Relaxed structures from a DFT study of interstitial O near the interface of amorphous Al2O3 on amorphous InGaZnO4

They can include metastable forms and reference structures, such as a clean host or a free molecule. Learned potentials proposed many of the starting structures, and made any amorphous part.

A periodic cell (Al52Ga20In20O159Zn20, charge +2), relaxed in HSE06:
271
Lattice="11 0 0 0 11 0 0 0 25.6374" pbc="T T T"
Ga 8.295 3.731 0.309
O 7.567 9.451 0.261
O 0.248 9.893 0.257
In 2.586 3.934 0.493
Zn 6.904 0.23 0.581
Zn 3.527 0.558 0.644
O 5.666 7.201 0.659
Ga 5.716 5.32 1.06
O 8.979 5.301 1.087
In 10.939 6.111 1.146
In 3.545 7.442 1.092
O 1.379 7.684 1.136
In 9.398 9.036 1.068
O 5.897 3.223 1.166
O 3.861 5.342 1.339
O 9.074 2.65 1.623
Zn 10.987 2.888 1.619
O 3.327 9.835 1.583
O 0.408 0.958 1.734
O 3.051 2.188 1.654
Zn 1.456 9.599 1.815
O 0.918 4.472 2.224
O 5.903 0.294 2.326
Ga 5.898 2.113 2.552
O 9.689 7.507 2.557
O 8.869 10.471 2.59
O 6.408 5.597 2.856
Zn 8.46 5.771 2.944
Ga 10.421 0.281 3.091
O 4.262 7.66 3.118
In 4.362 9.803 3.344
Ga 2.917 2.063 3.45
Zn 8.913 2.864 3.53
O 0.483 9.729 3.525
O 4.667 2.732 3.815
O 1.139 6.756 3.796
O 7.21 2.076 3.884
Zn 4.958 4.736 3.908
Ga 1.39 4.891 3.978
Ga 10.787 7.97 3.976
In 7.395 10.867 4.092
O 3.14 0.386 4.263
O 9.33 4.563 4.261
O 6.077 9.322 4.314
O 1.704 2.976 4.431
Zn 2.926 7.164 4.438
In 6.06 7.282 4.355
O 10.121 1.42 4.492
O 3.22 5.189 4.61
Zn 1.641 10.237 5.052
O 7.907 6.903 5.161
O 3.042 8.932 5.27
Ga 5.867 2.53 5.378
O 6.232 4.307 5.48
O 6.156 0.742 5.735
Zn 0.045 3.002 5.676
O 10.622 8.145 5.776
O 8.408 10.171 5.845
O 0.836 4.879 5.853
Zn 4.14 0.465 5.968
In 8.304 4.941 6.013
O 5.031 6.883 6.176
In 2.741 3.943 6.362
In 9.744 0.601 6.528
O 4.2 2.347 6.468
O 0.638 10.713 6.628
Zn 0.27 6.492 6.703
In 8.703 8.182 6.74
O 9.434 2.718 6.824
In 3.876 8.291 7.087
O 1.306 2.617 7.289
Zn 5.62 5.437 7.385
O 9.435 6.205 7.402
O 4.556 10.314 7.422
In 6.728 10.767 7.538
O 1.779 7.553 7.595
Ga 0.8 9.174 7.723
O 4.008 4.452 7.939
O 7.34 4.457 7.853
O 7.099 8.779 8.002
O 8.61 0.454 8.313
Zn 1.613 0.921 8.311
Ga 4.543 2.685 8.372
O 6.168 1.744 8.471
In 8.116 2.592 8.541
O 10.186 8.818 8.514
O 2.043 10.079 8.777
In 0.211 3.288 8.94
Zn 8.43 5.589 9.035
O 4.035 8.398 9.204
Ga 3.852 10.405 9.207
O 3.41 1.418 9.269
O 5.904 6.209 9.327
O 0.069 1.29 9.462
Zn 2.297 7.348 9.539
O 9.406 3.907 9.668
In 6.153 8.241 9.756
O 1.828 3.852 10.016
Ga 10.079 7.864 10.11
O 5.521 10.417 10.125
O 4.821 3.358 10.244
In 9.61 0.196 10.329
O 8.405 7.053 10.298
Ga 4.858 5.18 10.403
O 0.591 6.857 10.431
Zn 6.114 1.384 10.498
O 8.058 1.648 10.598
O 3.303 6.259 10.83
Ga 3.104 2.741 10.868
O 9.833 9.356 11.255
O 2.355 10.904 11.28
In 1.383 5.169 11.636
In 9.16 2.954 11.758
O 2.379 1.189 11.884
Zn 7.686 6.315 12.005
O 5.7 8.425 12.047
O 3.13 9.982 12.024
O 5.516 5.732 12.13
Ga 4.33 7.148 12.136
O 5.302 1.3 12.247
Zn 5.167 10.385 12.227
O 10.948 3.706 12.285
O 10.14 1.002 12.441
O 2.996 3.874 12.361
O 8.107 4.558 12.468
Ga 0.86 1.212 13.047
Ga 9.774 8.954 13.053
O 8.237 7.842 13.189
O 0.487 8.235 13.427
Zn 4.321 4.516 13.508
O 3.233 7.577 13.459
Ga 2.153 9.166 13.467
Ga 6.03 1.956 13.745
O 0.838 5.54 13.664
O 7.894 2.164 13.789
Ga 6.639 8.463 13.828
O 1.33 10.747 14.044
O 5.939 3.745 14.13
Al 0.074 4.007 14.09
Al 7.759 4.082 14.12
O 6.26 10.229 14.078
O 0.924 2.471 14.319
O 9.481 9.964 14.547
Al 0.626 6.932 14.642
In 9.281 1.034 14.869
O 9.441 3.904 14.86
O 7.425 5.621 15.044
O 4.101 5.716 15.238
O 5.688 7.637 15.245
O 3.036 9.266 15.171
O 5.335 1.443 15.421
Al 3.619 7.548 15.35
O 10.153 7.207 15.551
O 1.963 6.804 15.736
Al 6.164 10.917 15.716
O 3.073 3.417 15.788
Al 5.788 5.718 15.831
Al 1.881 10.451 15.774
O 0.669 4.268 16.045
Al 9.804 8.96 15.992
Al 1.385 2.531 16.079
Al 2.432 5.065 16.063
Al 8.593 6.493 16.087
O 7.811 0.283 16.265
O 2.231 1.029 16.34
O 10.487 1.892 16.424
Al 4.585 2.768 16.431
O 8.17 8.268 16.351
O 0.382 9.666 16.44
Al 9.783 3.585 16.677
O 5.694 4.148 16.805
O 5.493 9.742 16.82
Al 6.503 8.237 16.975
O 8.03 2.811 17.223
O 8.896 5.145 17.21
O 3.928 7.66 17.295
O 6.649 6.418 17.365
Al 7.247 4.329 17.638
O 2.666 10.163 17.699
Al 7.871 1.161 17.805
O 2.492 5.219 17.835
O 4.26 1.962 17.95
Al 4.136 9.312 17.861
O 1.497 2.601 18.064
Al 2.6 1.078 18.175
Al 0.92 9.58 18.156
Al 2.705 6.874 18.349
O 10.285 3.517 18.495
O 1.349 7.941 18.586
O 6.451 0.546 18.656
Al 10.864 1.813 18.709
Al 1.141 4.321 18.658
O 6.731 8.507 18.74
O 10.179 9.1 18.675
O 9.303 0.837 18.777
O 0.844 0.231 18.86
O 0.096 5.747 18.91
Al 9.434 5.05 19.233
Al 7.187 6.79 19.172
O 7.439 4.747 19.341
O 8.922 6.828 19.345
Al 10.67 7.437 19.321
Al 5.088 1.522 19.487
O 4.518 9.35 19.635
Al 9.45 10.33 19.699
Al 6.349 9.977 19.813
O 3.312 0.891 19.896
O 3.447 6.74 19.951
O 1.877 4.253 20.35
O 5.931 6.395 20.366
O 0.437 1.939 20.478
O 5.967 2.808 20.465
O 7.957 10.205 20.53
Al 0.946 0.213 20.751
Al 6.133 4.628 20.802
Al 4.825 7.771 20.751
O 5.536 0.361 20.891
O 2.03 9.762 20.86
O 9.76 4.703 20.958
O 0.083 7.47 21.041
Al 3.724 10.472 20.953
Al 2.941 5.486 21.075
O 10.405 10.414 21.126
Al 1.302 3.019 21.492
O 6.175 8.796 21.462
O 4.364 4.581 21.656
Al 6.585 1.665 21.819
Al 0.046 5.778 21.834
Al 1.642 8.173 21.789
O 3.593 8.251 22.018
Al 7.571 9.621 22.148
O 1.817 6.287 22.169
O 8.249 2.348 22.252
O 7.173 4.861 22.309
Al 8.854 4.201 22.4
O 2.683 2.462 22.518
O 0.979 0.479 22.555
O 0.445 3.996 22.65
O 3.839 10.934 22.76
Al 4.136 3.37 22.924
Al 10.588 10.243 22.896
O 6.973 0.109 23.015
O 9.037 9.075 23.004
O 5.6 2.398 23.132
O 9.768 5.93 23.107
Al 2.45 0.858 23.313
O 0.75 8.861 23.293
O 5.023 6.463 23.624
Al 4.13 7.923 23.646
Al 6.569 5.77 23.709
Al 5.328 10.84 23.716
Al 9.266 7.46 23.767
Al 8.701 1.724 23.86
O 9.98 0.525 24.203
O 9.312 3.532 24.208
O 7.57 7.168 24.207
Al 0.096 3.921 24.335
O 5.35 9.142 24.254
O 4.062 3.473 24.696
O 2.821 8.037 24.793
O 2.121 0.519 24.967
Al 5.72 2.653 25.01
Al 1.032 8.383 25.015
O 6.692 4.62 25.099
O 5.183 0.816 25.216
O 7.501 1.952 25.169
O 1.006 5.11 25.242
O 10.259 7.646 25.237
Al 6.535 8.22 25.198
O 0.571 2.562 25.346
Al 0.419 0.73 25.5

A periodic cell (Al52Ga20In20O159Zn20, charge +1, net moment 1 μB), relaxed in HSE06:
271
Lattice="11 0 0 0 11 0 0 0 25.6374" pbc="T T T"
O 7.572 9.469 0.217
O 0.256 9.911 0.222
Ga 8.304 3.766 0.298
In 2.586 3.962 0.485
O 5.684 7.203 0.632
Zn 6.929 0.239 0.659
Zn 3.54 0.556 0.666
In 9.402 9.077 1.038
Ga 5.686 5.321 1.056
O 8.977 5.339 1.077
In 10.95 6.137 1.145
In 3.569 7.524 1.066
O 1.385 7.716 1.118
O 5.841 3.238 1.162
O 3.834 5.402 1.296
O 3.062 2.22 1.634
O 9.09 2.691 1.599
Zn 0 2.895 1.61
O 3.333 9.829 1.594
O 0.394 0.962 1.717
Zn 1.454 9.655 1.807
O 0.922 4.486 2.183
O 5.824 0.303 2.335
O 9.656 7.548 2.518
O 8.789 10.588 2.452
Ga 5.805 2.128 2.555
O 6.373 5.585 2.845
Zn 8.436 5.822 2.927
Ga 10.353 0.304 3.06
O 4.277 7.713 3.075
Ga 2.85 2.039 3.43
Zn 8.855 2.881 3.498
O 0.397 9.737 3.472
In 4.261 9.892 3.47
O 1.06 6.719 3.726
O 7.155 2.099 3.812
O 4.602 2.694 3.871
Zn 4.976 4.7 3.945
Ga 10.75 7.99 3.943
Ga 1.349 4.877 3.97
In 7.361 10.929 4.097
O 2.927 0.381 4.163
O 9.319 4.567 4.247
Zn 2.876 7.129 4.275
In 6.006 7.344 4.271
O 1.639 3.015 4.354
O 6.015 9.401 4.412
O 10.107 1.472 4.46
O 3.207 5.192 4.588
O 7.888 6.904 4.976
Zn 1.592 10.214 4.998
O 2.943 8.853 5.125
Ga 5.73 2.445 5.472
O 6.16 4.258 5.512
O 8.732 10.081 5.455
Zn 0.154 2.948 5.662
O 10.629 8.134 5.745
O 6.593 0.917 5.921
O 0.862 4.909 5.905
In 8.26 5.012 5.933
O 5.035 6.869 6.11
In 9.748 0.556 6.437
In 2.799 4.078 6.406
In 8.64 8.238 6.509
O 4.169 2.388 6.584
Zn 0.266 6.543 6.708
O 0.772 10.758 6.671
In 3.852 8.331 6.918
O 9.752 2.62 7.024
Zn 2.784 0.954 7.059
O 1.528 2.545 7.191
Zn 5.651 5.396 7.301
O 9.374 6.326 7.349
O 4.201 10.423 7.272
O 1.715 7.681 7.605
In 6.393 10.833 7.629
O 7.051 8.821 7.73
O 7.437 4.418 7.755
Ga 0.788 9.305 7.836
O 8.45 0.431 8.118
O 4.023 4.531 8.074
In 8.111 2.561 8.502
Ga 4.436 2.705 8.541
O 6.104 1.89 8.653
O 10.13 9.075 8.662
In 0.222 3.065 8.768
Zn 8.534 5.524 8.983
O 4.174 8.357 9.017
O 3.362 1.188 9.078
O 5.946 6.124 9.221
O 1.963 9.862 9.176
Ga 3.903 10.265 9.17
In 6.28 8.145 9.534
O 10.912 1.178 9.581
O 9.431 3.824 9.634
Zn 2.244 7.613 9.565
O 5.777 10.353 9.768
In 9.38 10.9 9.944
Zn 1.643 0.59 10.007
O 1.639 3.94 9.998
Ga 9.985 7.912 10.147
Ga 4.664 5.238 10.174
O 8.315 7.07 10.214
O 4.495 3.394 10.372
O 0.493 6.94 10.417
Zn 6.162 1.257 10.531
O 8.111 1.478 10.579
O 3.27 6.417 10.721
Ga 2.822 3.041 11.165
O 9.738 9.368 11.321
O 3.504 10.096 11.346
In 1.102 5.302 11.605
O 2.539 9.268 11.61
O 2.144 1.423 11.662
In 9.219 2.79 11.736
Zn 7.595 6.21 11.935
O 5.505 5.751 11.971
Ga 4.338 7.177 12.055
O 5.705 8.464 12.085
O 5.342 1.213 12.257
O 10.966 3.628 12.282
O 8.163 4.479 12.418
Zn 5.32 10.345 12.445
O 2.806 4.283 12.503
O 10.147 1.039 12.821
Ga 0.966 1.248 13.054
Ga 9.733 8.937 13.117
O 8.247 7.741 13.173
Zn 4.362 4.685 13.445
O 3.301 7.498 13.474
O 0.449 8.223 13.526
Ga 2.136 9.03 13.522
O 0.512 5.598 13.64
Ga 6.006 1.998 13.745
O 7.837 2.157 13.809
Ga 6.683 8.371 13.858
O 1.583 10.749 13.963
O 5.917 3.797 14.071
Al 0.074 3.958 14.078
Al 7.803 4.043 14.083
O 6.345 10.152 14.145
O 1.041 2.502 14.349
O 9.476 9.906 14.626
Al 0.551 6.9 14.732
In 9.344 1.034 14.822
O 9.46 3.79 14.875
O 7.479 5.574 15.045
O 3.089 9.2 15.182
O 4.138 5.68 15.292
O 5.71 7.578 15.262
O 5.354 1.419 15.411
Al 3.662 7.487 15.354
O 1.986 6.744 15.69
O 10.167 7.206 15.738
Al 1.97 10.448 15.74
Al 6.23 10.911 15.742
O 3.109 3.396 15.839
Al 5.836 5.646 15.822
Al 1.427 2.522 16.101
O 0.698 4.265 16.076
Al 2.469 5.033 16.087
Al 9.815 8.969 16.11
Al 8.576 6.485 16.155
O 7.867 0.288 16.271
O 2.284 1.017 16.346
Al 4.612 2.732 16.444
O 8.142 8.266 16.353
O 0.458 9.677 16.396
O 10.554 1.866 16.476
Al 9.821 3.551 16.686
O 5.748 4.09 16.8
O 5.518 9.729 16.818
Al 6.489 8.2 16.97
O 8.921 5.102 17.227
O 8.077 2.78 17.264
O 3.96 7.638 17.309
O 6.698 6.374 17.353
Al 7.283 4.284 17.655
O 2.717 10.152 17.696
Al 7.912 1.134 17.817
O 2.523 5.213 17.855
Al 4.174 9.293 17.868
O 4.304 1.927 17.96
O 1.55 2.586 18.077
Al 0.974 9.579 18.108
Al 2.64 1.06 18.181
Al 2.731 6.864 18.363
O 10.33 3.503 18.506
O 1.371 7.939 18.562
O 10.18 9.088 18.561
O 6.485 0.514 18.657
Al 10.899 1.787 18.665
Al 1.161 4.304 18.651
O 6.721 8.464 18.737
O 0.878 0.207 18.843
O 9.339 0.81 18.783
O 0.121 5.739 18.892
Al 9.464 5.037 19.215
Al 7.204 6.758 19.172
O 8.943 6.821 19.31
Al 10.693 7.426 19.276
O 7.455 4.736 19.351
Al 5.121 1.491 19.497
O 4.541 9.335 19.64
Al 9.48 10.293 19.671
Al 6.373 9.948 19.812
O 3.341 0.869 19.905
O 3.461 6.733 19.964
O 1.881 4.249 20.352
O 5.943 6.375 20.364
O 0.459 1.916 20.458
O 5.987 2.79 20.465
O 7.991 10.155 20.51
Al 0.971 0.199 20.734
Al 6.144 4.611 20.807
Al 4.848 7.756 20.756
O 2.051 9.75 20.848
O 5.572 0.338 20.892
O 9.767 4.707 20.945
O 0.101 7.47 21
Al 3.745 10.445 20.965
Al 2.95 5.474 21.079
O 10.442 10.37 21.093
Al 1.302 3.005 21.483
O 6.201 8.777 21.458
O 4.373 4.562 21.647
Al 6.602 1.655 21.826
Al 0.055 5.78 21.814
Al 1.651 8.172 21.776
O 3.612 8.268 22.003
Al 7.587 9.616 22.143
O 1.823 6.291 22.16
O 8.26 2.347 22.252
O 7.181 4.853 22.309
Al 8.867 4.203 22.394
O 0.995 0.464 22.541
O 2.685 2.455 22.509
O 0.442 3.99 22.634
O 3.859 10.937 22.762
Al 4.142 3.355 22.92
Al 10.601 10.24 22.879
O 6.992 0.106 23.007
O 9.055 9.078 22.992
O 5.603 2.381 23.131
O 9.78 5.94 23.084
Al 2.461 0.853 23.31
O 0.756 8.853 23.272
O 5.031 6.468 23.581
Al 4.145 7.932 23.632
Al 6.574 5.77 23.706
Al 5.348 10.851 23.731
Al 9.279 7.463 23.758
Al 8.701 1.732 23.869
O 9.987 0.535 24.178
O 9.314 3.548 24.197
O 7.579 7.172 24.183
O 5.362 9.144 24.237
Al 0.1 3.932 24.324
O 4.064 3.482 24.681
O 2.829 8.06 24.764
O 2.135 0.529 24.965
Al 5.716 2.648 25.02
Al 1.038 8.395 25.006
O 6.693 4.628 25.099
O 5.196 0.817 25.227
O 7.502 1.966 25.175
O 1 5.131 25.218
O 10.266 7.66 25.222
Al 6.551 8.228 25.181
O 0.574 2.569 25.324
Al 0.428 0.744 25.486

A periodic cell (Al52Ga20In20O159Zn20, charge +1, net moment 1 μB), relaxed in HSE06:
271
Lattice="11 0 0 0 11 0 0 0 25.6374" pbc="T T T"
O 7.588 9.469 0.231
O 0.266 9.916 0.238
Ga 8.295 3.746 0.303
In 2.592 3.962 0.492
Zn 6.905 0.228 0.645
O 5.694 7.192 0.602
Zn 3.554 0.55 0.677
O 8.999 5.32 1.046
Ga 5.699 5.319 1.057
In 10.969 6.137 1.133
In 3.589 7.529 1.06
O 1.403 7.716 1.105
In 9.417 9.081 1.064
O 5.873 3.235 1.164
O 3.848 5.405 1.291
O 3.082 2.22 1.629
O 9.074 2.68 1.617
Zn 10.983 2.894 1.62
O 3.352 9.81 1.579
O 0.396 0.967 1.74
Zn 1.477 9.646 1.817
O 0.93 4.475 2.171
O 5.806 0.293 2.301
Ga 5.827 2.106 2.549
O 9.685 7.522 2.511
O 8.832 10.551 2.529
O 6.414 5.591 2.836
Zn 8.467 5.785 2.896
Ga 10.398 0.296 3.113
O 4.351 7.721 3.059
Ga 2.886 2.029 3.427
In 4.314 9.896 3.448
Zn 8.866 2.844 3.528
O 0.436 9.721 3.483
O 1.118 6.718 3.688
O 7.167 2.043 3.819
O 4.637 2.685 3.864
Ga 1.379 4.876 3.948
Ga 10.787 7.961 3.935
Zn 5.027 4.698 3.954
O 2.95 0.362 4.137
O 9.32 4.55 4.233
In 7.448 10.917 4.188
Zn 2.937 7.123 4.251
In 6.083 7.365 4.266
O 1.678 3.009 4.35
O 6.065 9.425 4.419
O 10.125 1.451 4.52
O 3.241 5.186 4.547
O 7.948 6.949 5.019
Zn 1.643 10.174 5.003
O 3.017 8.84 5.11
Ga 5.778 2.417 5.468
O 6.208 4.231 5.5
Zn 0.162 2.919 5.647
O 8.796 10.094 5.586
O 10.702 8.115 5.727
O 0.872 4.893 5.863
In 8.281 5.045 5.922
O 6.705 0.942 5.998
O 5.098 6.844 6.077
In 2.813 4.04 6.333
O 4.181 2.334 6.526
In 9.82 0.521 6.609
In 8.75 8.245 6.62
Zn 0.333 6.533 6.694
O 0.892 10.749 6.716
In 3.946 8.312 6.898
Zn 2.795 0.927 7.039
O 9.793 2.593 7.079
O 1.543 2.538 7.177
Zn 5.668 5.39 7.305
O 9.441 6.284 7.345
O 4.242 10.402 7.272
O 1.821 7.667 7.573
O 7.464 4.429 7.746
In 6.464 10.843 7.701
O 7.091 8.836 7.791
Ga 0.877 9.266 7.842
O 4.022 4.508 7.976
O 8.524 0.426 8.324
In 8.101 2.572 8.484
Ga 4.443 2.717 8.46
O 10.187 8.936 8.481
O 6.096 1.892 8.604
In 0.263 3.067 8.763
Zn 8.543 5.55 8.968
O 4.253 8.331 9.005
O 3.381 1.183 9.056
Ga 3.933 10.224 9.146
O 5.985 6.128 9.208
O 2.017 9.776 9.292
Zn 2.296 7.609 9.536
O 10.993 1.185 9.618
O 9.459 3.858 9.63
In 6.345 8.161 9.601
O 5.704 10.409 9.836
Zn 1.721 0.534 10.033
O 1.659 3.985 9.984
Ga 10.011 7.954 10.048
O 8.353 7.093 10.194
In 9.374 0.188 10.337
O 4.585 3.447 10.311
Ga 4.744 5.311 10.253
O 0.519 6.998 10.415
Zn 6.027 1.352 10.524
O 7.954 1.703 10.599
O 3.253 6.414 10.709
Ga 2.933 3.111 11.083
O 9.75 9.384 11.263
O 2.193 1.535 11.593
In 1.232 5.381 11.569
In 9.087 3.057 11.652
O 3.434 9.305 11.798
Zn 7.523 6.354 11.925
Ga 4.289 7.483 11.92
O 5.948 8.456 11.95
O 5.465 5.906 11.955
O 5.232 1.21 12.249
O 10.978 3.601 12.264
Zn 5.067 10.308 12.298
O 9.996 1.107 12.493
O 2.832 4.276 12.486
O 8.128 4.642 12.46
Ga 0.706 1.827 12.591
Ga 9.785 8.894 13.043
O 8.297 7.754 13.218
Ga 2.339 8.972 13.244
O 1.411 10.784 13.243
Zn 4.375 4.891 13.39
O 0.56 8.298 13.44
O 0.486 5.635 13.547
O 3.336 7.313 13.478
Ga 5.941 2.012 13.7
O 7.796 2.199 13.796
Ga 6.685 8.435 13.782
O 5.868 3.821 13.995
Al 0.059 4.04 14.143
Al 7.729 4.076 14.082
O 6.248 10.181 14.069
O 0.933 2.481 14.268
O 0.912 10.909 14.432
O 9.489 9.93 14.522
Al 0.611 6.955 14.624
In 9.334 1.054 14.714
O 9.415 3.853 14.851
O 2.975 9.239 15.015
O 7.426 5.585 15.056
O 5.711 7.612 15.225
O 4.121 5.675 15.343
Al 3.636 7.486 15.308
O 5.331 1.439 15.39
O 10.164 7.215 15.565
O 1.966 6.741 15.67
Al 6.191 10.916 15.675
O 3.062 3.36 15.818
Al 5.806 5.682 15.854
Al 1.937 10.303 15.943
Al 1.384 2.478 16.024
O 0.688 4.265 15.976
Al 9.79 8.955 15.982
Al 2.458 5.02 16.066
Al 8.615 6.468 16.064
O 7.845 0.275 16.203
O 2.229 0.96 16.334
O 10.504 1.874 16.385
Al 4.586 2.736 16.422
O 8.176 8.24 16.357
O 0.375 9.588 16.513
Al 9.751 3.53 16.665
O 5.728 4.087 16.787
O 5.491 9.738 16.784
Al 6.499 8.217 16.933
O 8.052 2.776 17.23
O 8.897 5.119 17.198
O 3.906 7.658 17.262
O 6.629 6.395 17.371
Al 7.262 4.286 17.636
O 2.673 10.076 17.673
Al 7.898 1.113 17.761
O 2.478 5.204 17.834
O 4.27 1.923 17.942
Al 4.181 9.281 17.87
O 1.501 2.583 18.04
Al 2.603 1.077 18.175
Al 0.902 9.532 18.234
Al 2.716 6.854 18.347
O 10.292 3.493 18.477
O 6.475 0.515 18.634
O 1.348 7.892 18.614
Al 10.879 1.791 18.686
Al 1.137 4.297 18.659
O 6.717 8.495 18.71
O 0.878 0.216 18.849
O 9.327 0.803 18.751
O 10.189 9.076 18.756
O 0.087 5.716 18.924
Al 7.183 6.777 19.148
Al 9.428 5.018 19.236
O 7.45 4.71 19.335
O 8.914 6.8 19.338
Al 10.658 7.399 19.346
Al 5.108 1.486 19.477
O 4.525 9.327 19.631
Al 9.451 10.33 19.725
Al 6.36 9.956 19.808
O 3.32 0.847 19.882
O 3.475 6.717 19.938
O 1.89 4.234 20.341
O 5.946 6.371 20.35
O 0.454 1.935 20.458
O 5.976 2.78 20.452
O 7.957 10.196 20.534
Al 0.959 0.216 20.755
Al 6.143 4.604 20.794
Al 4.845 7.743 20.753
O 2.01 9.741 20.83
O 5.545 0.334 20.875
O 9.762 4.679 20.961
Al 3.722 10.426 20.963
Al 2.956 5.467 21.062
O 0.069 7.449 21.061
O 10.407 10.45 21.142
O 6.196 8.769 21.441
Al 1.314 3.006 21.492
O 4.377 4.557 21.631
Al 6.592 1.645 21.816
Al 0.055 5.755 21.844
Al 1.634 8.165 21.788
O 3.604 8.288 21.986
O 1.838 6.287 22.147
O 8.252 2.334 22.248
Al 7.574 9.608 22.153
O 7.174 4.848 22.301
Al 8.848 4.186 22.402
O 2.7 2.456 22.506
O 1.009 0.482 22.551
O 0.469 3.997 22.643
O 3.849 10.929 22.756
Al 4.15 3.364 22.918
Al 10.596 10.257 22.907
O 6.975 0.101 23
O 9.05 9.075 22.995
O 5.604 2.381 23.122
O 9.779 5.921 23.108
Al 2.472 0.864 23.326
O 0.76 8.871 23.28
O 5.031 6.473 23.53
Al 4.149 7.938 23.616
Al 6.57 5.773 23.697
Al 5.338 10.851 23.724
Al 9.284 7.459 23.762
Al 8.703 1.727 23.866
O 9.989 0.533 24.192
O 9.315 3.531 24.187
O 7.579 7.172 24.173
O 5.375 9.143 24.228
Al 0.098 3.931 24.331
O 4.071 3.488 24.679
O 2.838 8.064 24.75
O 2.141 0.538 24.978
Al 5.72 2.654 25.015
Al 1.048 8.404 25.011
O 6.691 4.623 25.084
O 5.19 0.822 25.211
O 7.502 1.96 25.17
O 1.014 5.128 25.21
O 10.273 7.67 25.222
Al 6.568 8.233 25.178
O 0.565 2.569 25.335
Al 0.436 0.748 25.512
